Relaxed structures: Fd-3m ZnCr2O4(110) on F-43m AlAs(110)

1 cell of ZnCr2O4(110) on 2 of AlAs(110), with [1-10] along [001]; the film is strained by −2.8% and −3.9% in the plane and +2.9% along its normal. The learned potential PET-MAD placed the film on the substrate, for up to three pairs of terminations. DFT then relaxed up to 6 Å on each side of the interface, with the rest of the substrate held and the rest of the film rigid, and the same atoms of each slab alone.

The interface (18 Al, 18 As, 28 Cr, 56 O and 14 Zn atoms), relaxed in r2SCAN+rVV10:
134
Lattice="0 5.6672 0 -8.0146 0 0 0 0 51.84" pbc="T T F"
As -6.015 4.08 6.522
As -2.008 4.08 6.522
Al -4.011 5.238 7.201
Al -0.003 5.238 7.201
Al -6.01 2.849 8.644
Al -2.003 2.849 8.644
As -4.008 1.425 8.757
As -0.001 1.425 8.757
As -6.01 4.222 10.721
As -2.003 4.222 10.721
Al -8.013 5.653 10.76
Al -4.006 5.653 10.76
As -4.007 1.417 12.743
As 0 1.417 12.743
Al -6.011 2.834 12.743
Al -2.004 2.834 12.743
Al -4.007 0 14.747
Al 0 0 14.747
As -6.011 4.25 14.747
As -2.004 4.25 14.747
As -4.007 1.417 16.75
As 0 1.417 16.75
Al -6.011 2.834 16.75
Al -2.004 2.834 16.75
Al -3.994 0.031 18.746
As -1.954 4.337 18.749
Al -7.997 0.14 18.839
As -6.036 4.34 18.752
As -3.969 1.711 20.549
Al -6.038 3.009 20.805
Al -1.884 2.999 20.798
As -7.968 1.494 20.928
Al -4.435 0.398 22.459
As -2.297 4.531 22.742
As -6.158 4.494 22.836
Al -0.154 0.277 23.245
O -1.267 1.621 23.728
O -4.957 1.755 23.679
Cr -2.995 2.222 23.933
O -7.374 0.458 25.015
Cr -5.532 3.357 25.095
Cr -5.388 0.529 25.181
Zn -2.317 4.827 25.18
O -3.421 0.734 25.319
Zn -0.431 2.027 25.434
O -3.567 3.325 25.353
O -7.399 3.53 25.354
O -5.447 1.943 26.506
O -5.519 4.776 26.472
Cr -7.468 4.886 26.655
Cr -3.508 2.023 26.789
O -1.405 4.908 26.88
O -1.562 2.083 26.952
O -7.527 0.526 28.218
Zn -6.417 2.087 28.227
O -7.524 3.654 28.236
Zn -4.598 4.89 28.213
Cr -1.478 0.655 28.259
O -3.455 0.763 28.288
O -3.457 3.349 28.259
Cr -1.48 3.505 28.263
O -1.551 2.073 29.611
O -1.41 4.926 29.611
Cr -3.484 2.082 29.758
Cr -7.492 4.916 29.759
O -5.418 2.092 29.905
O -5.559 4.906 29.905
O -7.431 0.55 31.274
Cr -5.488 0.666 31.275
O -3.544 0.782 31.274
Zn -0.546 2.095 31.275
O -3.548 3.347 31.275
Cr -5.488 3.5 31.275
O -7.428 3.652 31.274
Zn -2.416 4.902 31.275
O -5.418 2.092 32.644
O -5.559 4.906 32.644
Cr -3.485 2.082 32.793
Cr -7.492 4.916 32.791
O -1.551 2.073 32.939
O -1.411 4.926 32.939
O -7.556 0.513 34.308
Cr -1.481 0.666 34.309
O -3.42 0.818 34.308
Zn -6.423 2.068 34.308
O -3.424 3.383 34.308
Cr -1.481 3.499 34.309
O -7.552 3.616 34.308
Zn -4.554 4.929 34.309
O -1.551 2.073 35.678
O -1.41 4.926 35.678
Cr -3.484 2.082 35.825
Cr -7.492 4.916 35.826
O -5.418 2.092 35.972
O -5.559 4.906 35.972
O -7.431 0.55 37.342
Cr -5.488 0.666 37.342
O -3.544 0.782 37.341
Zn -0.546 2.095 37.343
O -3.548 3.347 37.342
Cr -5.488 3.5 37.342
O -7.428 3.652 37.342
Zn -2.416 4.902 37.342
O -5.418 2.092 38.712
O -5.559 4.906 38.712
Cr -3.485 2.082 38.86
Cr -7.492 4.916 38.858
O -1.551 2.073 39.006
O -1.411 4.926 39.006
Zn -6.485 2.081 40.33
O -7.546 0.508 40.383
Cr -1.456 0.682 40.374
O -3.425 0.779 40.358
O -3.42 3.39 40.355
Cr -1.456 3.483 40.366
O -7.551 3.652 40.378
Zn -4.6 4.917 40.394
O -1.409 4.915 41.703
Cr -3.483 2.084 41.82
O -1.58 2.083 41.765
O -5.391 2.085 41.943
Cr -7.532 4.913 42.008
O -5.547 4.913 42.133
Zn -2.557 4.919 43.143
Cr -5.621 0.769 43.332
Cr -5.619 3.396 43.337
O -7.43 0.588 43.367
O -3.647 0.739 43.368
O -3.642 3.428 43.376
O -7.431 3.573 43.367
Zn -0.577 2.081 43.739
Cr -3.439 2.078 44.742
O -5.314 2.082 44.767
O -1.768 2.061 45.218

The strained slab of Fd-3m ZnCr2O4(110) alone (28 Cr, 56 O and 14 Zn atoms), relaxed in r2SCAN+rVV10:
98
Lattice="0 5.6672 0 -8.0146 0 0 0 0 35.84" pbc="T T F"
O -1.724 2.443 7.096
Cr -3.415 2.441 7.443
O -5.46 2.439 7.537
Zn -0.541 2.44 8.572
O -3.58 1.135 8.814
O -3.581 3.747 8.814
O -7.454 0.924 8.904
Cr -5.623 1.097 8.879
Cr -5.623 3.783 8.878
O -7.453 3.956 8.903
Zn -2.531 5.274 9.055
O -5.417 2.44 10.219
O -5.543 5.273 10.163
Cr -7.496 5.273 10.297
Cr -3.463 2.441 10.361
O -1.531 2.442 10.481
O -1.423 5.271 10.529
O -3.442 1.16 11.843
O -3.441 3.72 11.847
O -7.532 0.878 11.867
Cr -1.466 1.035 11.856
Zn -6.458 2.439 11.887
Cr -1.466 3.844 11.862
O -7.534 4 11.872
Zn -4.588 5.274 11.854
O -1.549 2.43 13.222
O -1.409 5.283 13.222
Cr -3.482 2.44 13.369
Cr -7.49 5.273 13.371
O -5.416 2.45 13.517
O -5.557 5.264 13.517
O -7.429 0.907 14.886
Cr -5.486 1.023 14.887
O -3.542 1.139 14.886
Zn -0.544 2.453 14.887
O -3.546 3.704 14.887
Cr -5.486 3.857 14.887
O -7.426 4.009 14.886
Zn -2.414 5.26 14.886
O -5.416 2.45 16.256
O -5.557 5.264 16.256
Cr -3.483 2.439 16.404
Cr -7.49 5.273 16.403
O -1.549 2.43 16.55
O -1.409 5.284 16.55
O -7.554 0.87 17.92
Cr -1.479 1.023 17.921
O -3.418 1.175 17.92
Zn -6.421 2.426 17.92
O -3.422 3.741 17.92
Cr -1.479 3.857 17.92
O -7.55 3.973 17.919
Zn -4.552 5.286 17.921
O -1.549 2.43 19.29
O -1.409 5.283 19.29
Cr -3.482 2.44 19.436
Cr -7.49 5.273 19.438
O -5.416 2.45 19.584
O -5.557 5.264 19.584
O -7.429 0.907 20.953
Cr -5.486 1.023 20.954
O -3.542 1.139 20.953
Zn -0.544 2.453 20.954
O -3.546 3.704 20.954
Cr -5.486 3.857 20.954
O -7.426 4.009 20.953
Zn -2.414 5.26 20.954
O -5.416 2.45 22.323
O -5.557 5.264 22.323
Cr -3.483 2.439 22.472
Cr -7.49 5.273 22.47
O -1.549 2.43 22.618
O -1.409 5.284 22.618
Zn -6.484 2.439 23.942
O -7.545 0.865 23.995
Cr -1.454 1.039 23.985
O -3.423 1.137 23.97
O -3.418 3.747 23.967
Cr -1.454 3.84 23.978
O -7.549 4.01 23.99
Zn -4.598 5.274 24.005
O -1.407 5.272 25.315
Cr -3.482 2.442 25.431
O -1.578 2.441 25.377
O -5.389 2.443 25.555
Cr -7.53 5.271 25.619
O -5.545 5.271 25.744
Zn -2.555 5.276 26.755
Cr -5.619 1.126 26.944
Cr -5.617 3.754 26.949
O -7.428 0.945 26.978
O -3.646 1.097 26.979
O -3.64 3.785 26.988
O -7.429 3.931 26.979
Zn -0.576 2.438 27.35
O -5.312 2.44 28.379
Cr -3.437 2.436 28.354
O -1.766 2.419 28.829
